Relaxed structures from a DFT study of these cases:
- a (101) superlattice of rutile TiO2 and SnO2; 2 and 1 cation planes in turn, stress-free
- rutile SnO2; stress-free

They can include metastable forms, forms that only their symmetry keeps from distorting, and reference structures, such as a clean host or a free molecule. Many lattices were held, and may come from another functional. Learned potentials proposed many of the starting structures, and made any amorphous part.

A crystal, started in the rutile structure (SnTi2O6), relaxed in PBEsol with the lattice free:
{"group": "P2_1/c", "cell": {"a": 7.667, "b": 4.671, "c": 5.576, "beta": 94.26}, "sites": [["O", "4e", 0.1105, 0.1851, 0.8089], ["O", "4e", 0.2418, 0.7016, 0.0504], ["O", "4e", 0.4374, 0.1924, 0.1292], ["Sn", "2c", 0, 0, 0.5], ["Ti", "4e", 0.3371, 0.5106, 0.3642]]}

A crystal, started in the rutile structure (SnTi2O6), relaxed in r2SCAN+rVV10 with the lattice free:
{"group": "P2_1/c", "cell": {"a": 7.66, "b": 4.654, "c": 5.558, "beta": 94.0}, "sites": [["O", "4e", 0.1096, 0.1852, 0.8085], ["O", "4e", 0.2413, 0.7017, 0.048], ["O", "4e", 0.4365, 0.1934, 0.1293], ["Sn", "2c", 0, 0, 0.5], ["Ti", "4e", 0.3375, 0.5093, 0.3591]]}

A crystal, started in the rutile structure (SnTi2O6), relaxed in LDA with the lattice free:
{"group": "P2_1/c", "cell": {"a": 7.603, "b": 4.624, "c": 5.515, "beta": 94.0}, "sites": [["O", "4e", 0.1102, 0.1833, 0.8105], ["O", "4e", 0.2429, 0.701, 0.0493], ["O", "4e", 0.4363, 0.1944, 0.1296], ["Sn", "2c", 0, 0, 0.5], ["Ti", "4e", 0.3386, 0.5096, 0.357]]}
